Relaxed surfaces of Ge2Ga3As3Be4Te4 (P2221)

Miller indices refer to the conventional cell with roughly a = 11.3 Å, b = 11.3 Å, c = 5.6 Å. A slab's termination, or an adsorbate's site, needn't be the most stable one. Unless it was free, the lattice is the bulk crystal's, which may come from another functional.

A (110) slab (12 As, 16 Be, 12 Ga, 8 Ge and 16 Te atoms), relaxed in r2SCAN+rVV10:
64
Lattice="5.654 0 0 0 15.9499 0 0 0 28.4975" pbc="T T F"
As 1.37 12.869 6.979
As 1.241 0.964 7.066
Te 1.356 5.012 7.099
Te 1.349 9.01 7.122
Be 2.476 7.023 7.736
Be 2.439 11.094 7.675
Ga 2.49 14.871 7.675
Ga 2.598 2.805 7.807
Ga 0.214 13.08 9.112
Be 0.042 4.93 9.196
Te 4.294 6.952 9.249
Be 0.048 8.954 9.189
Te 4.252 10.929 9.249
Ge 0.089 0.99 9.268
As 4.437 3.078 9.325
Ge 4.325 14.949 9.255
Te 1.411 5.024 11.248
Te 1.456 8.977 11.234
Be 2.816 11.01 11.236
As 1.573 12.877 11.198
Ge 1.474 1.014 11.286
Be 2.883 6.976 11.258
Ge 2.886 14.965 11.255
Ga 3.029 2.886 11.376
Ga 0.052 13.13 13.066
Ga 5.577 1.079 13.152
Te 4.348 6.944 13.203
Te 4.293 10.875 13.179
Be 0.064 4.859 13.347
Be 0.115 8.92 13.276
As 4.184 14.994 13.347
As 4.308 3.122 13.412
As 1.481 4.823 15.085
Be 2.891 3.086 15.151
As 1.357 8.901 15.15
Be 2.942 14.975 15.221
Te 1.521 1.001 15.294
Ga 2.75 6.866 15.346
Te 1.466 13.02 15.319
Ga 2.879 10.765 15.432
Ga 0.202 5.059 17.122
Be 0.056 0.969 17.239
Te 4.238 2.921 17.25
Ge 4.301 6.931 17.211
Ge 0.059 8.93 17.243
As 4.4 11.018 17.3
Be 5.643 12.885 17.261
Te 4.283 14.918 17.263
Te 1.467 0.993 19.249
As 1.61 4.867 19.173
Ge 2.916 6.955 19.229
Ge 1.498 8.946 19.242
Te 1.425 12.966 19.249
Be 2.869 3.015 19.301
Be 2.875 14.94 19.309
Ga 3.041 10.815 19.386
Ga 5.425 5.14 20.691
Be 5.303 0.922 20.762
Ga 5.317 9.024 20.823
Be 5.266 12.801 20.823
Te 4.183 2.933 21.399
As 4.068 6.981 21.431
Te 4.176 14.885 21.375
As 4.197 11.026 21.519

A (021) slab (18 As, 24 Be, 18 Ga, 12 Ge and 24 Te atoms), relaxed in r2SCAN+rVV10 with the first 32 atoms held:
96
Lattice="11.2994 0 0 0 15.956 0 0 0 24.5218" pbc="T T F"
As 0 4.12 11.119
Ge 0 0.009 11.242
Te 5.65 0.067 11.183
Te 5.65 7.98 11.249
Ga 1.269 9.873 11.157
Be 7.122 9.925 11.216
Be 7.122 2.024 11.303
Te 5.65 3.969 11.271
Be 1.249 5.974 11.26
Be 7.05 5.974 11.26
Ge 0 11.94 11.278
Te 5.65 11.882 11.337
Ge 1.388 13.952 11.26
Ga 7.321 13.952 11.26
Ga 1.269 2.076 11.363
As 0 7.829 11.401
As 8.456 1.979 13.106
Be 4.177 3.945 13.216
Ga 10.03 3.885 13.164
Te 2.84 5.982 13.185
As 2.843 13.813 13.239
Ga 3.978 0 13.254
Ge 9.911 0 13.254
As 2.843 2.143 13.269
Te 8.459 6.052 13.255
Be 4.249 7.978 13.254
Be 10.05 7.978 13.254
Te 8.459 9.904 13.253
Te 2.84 9.974 13.323
Be 4.177 12.011 13.293
Ga 10.03 12.071 13.344
As 8.456 13.977 13.403
Ge 10.971 7.95 6.862
Ge 11.016 11.895 6.937
As 11.212 0.091 7.015
Te 5.591 12.029 7.018
Te 5.547 3.956 7.107
Te 5.529 7.875 7.098
Te 5.589 15.911 7.139
As 11.066 3.744 7.228
Ga 0.755 5.845 7.579
Ge 0.93 9.846 7.643
Ga 0.919 13.957 7.644
Be 0.898 1.95 7.708
Be 6.684 1.979 7.746
Be 6.713 5.902 7.746
Ga 6.893 9.928 7.813
Be 6.783 13.973 7.78
As 8.479 13.944 9.15
Ga 10.066 15.848 9.128
Te 2.85 1.97 9.183
Be 4.253 3.973 9.206
Be 10.069 3.951 9.211
Be 4.184 7.986 9.232
As 2.83 9.784 9.218
Ga 3.958 11.939 9.206
Ge 9.971 11.987 9.205
Be 4.186 15.882 9.162
Te 8.475 2.044 9.297
Te 8.489 5.917 9.287
Te 2.838 5.959 9.314
Ga 10.139 8.085 9.261
As 2.835 14.084 9.254
As 8.542 9.988 9.504
As 0.079 8.121 15.083
Ga 7.272 2.043 15.225
Ge 0.11 4.053 15.201
Te 5.624 4.097 15.207
Te 5.672 11.976 15.243
Ga 1.328 13.861 15.212
Be 7.143 13.933 15.245
Ge 0.091 15.946 15.222
Ge 1.441 2.012 15.294
Be 7.146 6.017 15.321
Te 5.655 7.966 15.286
Be 1.307 9.983 15.336
Be 7.064 9.958 15.285
As 0.037 11.826 15.386
Te 5.647 15.891 15.362
Ga 1.393 6.109 15.466
Ga 9.618 7.836 16.63
Ge 9.586 4.027 16.738
Be 9.634 11.969 16.706
Ga 9.635 0.203 16.812
Be 3.818 7.906 16.828
Be 3.872 11.948 16.806
Be 3.793 0.113 16.875
Ga 3.59 4.056 16.981
As 8.293 5.939 17.321
As 2.631 1.896 17.436
Te 2.724 9.964 17.384
Te 8.364 10.029 17.375
Te 8.38 13.92 17.385
As 8.294 2.114 17.475
Te 2.797 13.977 17.475
As 2.683 6.171 17.551

A (201) slab (18 As, 24 Be, 18 Ga, 12 Ge and 24 Te atoms), relaxed in r2SCAN+rVV10 with the first 32 atoms held:
96
Lattice="11.2571 0 0 0 15.9859 0 0 0 24.6326" pbc="T T F"
Ga 0 6.811 11.126
Be 5.629 2.883 11.194
As 9.756 13.058 11.215
As 4.42 1 11.31
Ge 9.825 1 11.31
Ge 0 2.981 11.293
Be 5.629 7.003 11.318
Te 4.206 8.993 11.31
Te 9.742 8.993 11.31
Be 5.629 10.983 11.301
Te 4.269 13.014 11.264
Ge 0 15.005 11.327
As 9.756 4.927 11.405
Te 4.269 4.972 11.356
Be 5.629 15.103 11.425
Ga 0 11.174 11.493
Ga 2.805 0.994 13.11
As 1.501 3.092 13.239
Be 8.446 4.993 13.224
Ga 8.452 0.8 13.303
Te 6.988 3.042 13.284
Be 2.811 4.911 13.306
Te 1.516 6.993 13.308
Te 7.051 6.993 13.308
Be 2.811 9.075 13.31
Te 6.988 10.944 13.332
Ga 8.452 13.186 13.313
Ge 1.432 14.986 13.308
As 6.837 14.986 13.308
Be 8.446 8.993 13.392
As 1.501 10.894 13.377
Ga 2.805 12.992 13.506
Ge 9.582 4.956 6.935
Te 4.213 1.055 7.104
As 9.707 1.101 7.063
As 4.279 4.982 7.054
Te 4.128 13.007 7.136
Te 9.667 13.062 7.124
As 9.582 8.832 7.192
Te 4.123 8.958 7.168
Be 5.17 6.833 7.702
Ga 10.78 10.797 7.736
Ge 10.919 3.075 7.75
Be 5.309 3.177 7.766
Ge 10.869 6.873 7.775
Be 5.222 10.981 7.771
Be 5.252 15.02 7.753
Ga 11.027 15.255 7.861
Ga 2.868 4.984 8.978
As 1.524 7.08 9.23
Be 2.847 8.909 9.247
Be 8.443 8.976 9.192
Be 2.867 13.091 9.235
Ga 8.478 1.193 9.291
Ge 1.484 3.013 9.326
As 6.87 2.998 9.304
Ga 8.484 4.806 9.276
Te 6.986 7.036 9.292
Te 1.554 11.002 9.32
Te 7.065 10.994 9.291
Be 8.488 13.003 9.342
Te 7.014 14.941 9.344
Ga 2.878 1.016 9.436
As 1.559 14.901 9.388
Ga 0.071 2.796 15.206
As 9.837 9.066 15.164
Be 5.651 14.867 15.238
Te 4.298 0.974 15.337
Te 4.217 4.986 15.322
Te 9.764 4.976 15.268
Be 5.614 6.994 15.328
Te 4.258 9.024 15.285
Ge 9.907 12.998 15.251
As 9.797 0.924 15.366
Be 5.656 2.993 15.37
Ge 0.09 11.032 15.43
As 4.411 12.99 15.355
Ge 0.064 14.983 15.354
Be 5.609 11.104 15.475
Ga 0.024 7.142 15.594
Be 2.44 0.903 16.816
Be 8.164 0.976 16.813
Ga 8.07 9.229 16.801
Ga 2.475 13.004 16.842
Be 8.01 4.957 16.857
Be 2.39 5.093 16.856
Ga 8.13 12.828 16.85
Ga 2.231 9.055 17.093
Te 6.894 6.958 17.449
As 1.331 15.105 17.414
Te 6.899 15.053 17.429
Te 1.386 2.984 17.48
Te 6.969 2.95 17.454
As 6.718 11.024 17.501
As 1.306 6.864 17.583
Ge 1.084 11.121 17.704

A (211) slab (18 As, 24 Be, 18 Ga, 12 Ge and 24 Te atoms), relaxed in r2SCAN+rVV10 with the first 34 atoms held:
96
Lattice="12.5972 0 0 5.0754 15.1588 0 0 0 25.195" pbc="T T F"
Be 15.135 12.852 10.533
Te 9.468 10.531 10.918
Te 10.816 14.32 10.896
As 7.122 2.888 10.99
Te 8.234 6.704 10.983
Be 8.836 4.299 11.285
Be 10.105 8.22 11.402
Be 11.374 11.991 11.386
Be 7.567 0.753 11.503
As 4.566 5.95 11.831
Ge 3.183 2.098 11.873
Te 5.795 9.652 11.901
As 6.999 13.363 11.961
Ga 5.106 3.556 12.146
Be 6.292 7.29 12.333
Be 7.613 11.239 12.336
Ga 8.789 14.976 12.519
As 15.749 12.716 12.685
Ge 11.952 1.271 12.798
Te 14.415 8.875 12.77
As 13.107 5.026 12.865
Ga 2.538 6.333 13.104
Ge 1.269 2.719 13.261
Ge 5.075 14.124 13.293
Ga 3.807 10.509 13.45
As 8.013 0.48 13.681
Te 9.439 4.266 13.709
Te 10.742 7.996 13.753
Te 11.932 11.764 13.755
Be 11.38 5.673 14.141
Ga 10.029 1.704 14.218
Ga 13.959 13.449 14.226
Be 12.597 9.484 14.299
Te 8.278 10.952 14.662
Te 8.261 2.515 6.985
Te 10.687 10.126 7.018
Te 11.98 13.911 7.029
As 9.699 6.232 7.329
As 4.42 1.514 7.924
Be 10.865 7.951 7.892
As 7.017 9.466 7.852
Be 8.353 0.352 7.969
Be 9.658 4.163 8.027
Be 12.122 11.747 7.97
Te 8.245 13.061 7.952
Ga 7.67 7.204 8.238
Be 8.755 10.729 8.499
Be 10.08 14.56 8.51
Ge 5.965 5.427 8.563
As 0.615 0.842 8.737
Ga 6.208 2.953 8.698
As 3.02 8.426 8.836
Te 4.265 12.288 8.904
Ga 5.049 9.747 9.207
Ge 2.613 2.057 9.409
Ge 2.12 4.434 9.538
Ge 3.831 6.244 9.481
Ga 6.351 13.787 9.591
As 10.581 3.772 9.985
Te 12.032 7.654 9.987
Te 13.294 11.344 10.019
Te 14.502 15.147 10.064
Be 14.068 9.026 10.313
Ga 11.582 1.568 10.377
Ga 12.531 5.084 10.435
Te 6.963 7.138 14.693
Te 5.717 3.332 14.762
As 9.702 14.695 14.79
Be 6.349 0.947 15.138
Be 7.587 4.838 15.245
Be 8.844 8.621 15.191
Be 10.111 12.538 15.312
Be 3.651 4.042 15.629
Be 4.933 7.892 15.593
Ga 2.502 0.131 15.656
As 2.015 2.565 15.684
Te 3.145 6.342 15.786
As 4.334 9.988 15.801
Ga 6.04 11.67 15.777
Ge 5.525 14.01 15.779
As 13.267 9.282 16.428
Ga 12.383 3.054 16.497
Te 11.999 5.61 16.576
Ge 14.641 12.98 16.56
As 10.558 1.556 16.662
Ga 11.262 10.216 17.294
Be 8.679 2.381 17.4
Be 9.837 6.152 17.361
Ge 15.094 10.693 17.424
Ga 12.454 13.557 17.384
Ge 16.389 14.482 17.484
Te 6.789 0.963 17.602
Te 8.053 4.661 17.648
Te 9.277 8.453 17.599
As 10.377 12.387 17.582
Ga 13.994 7.341 18.032
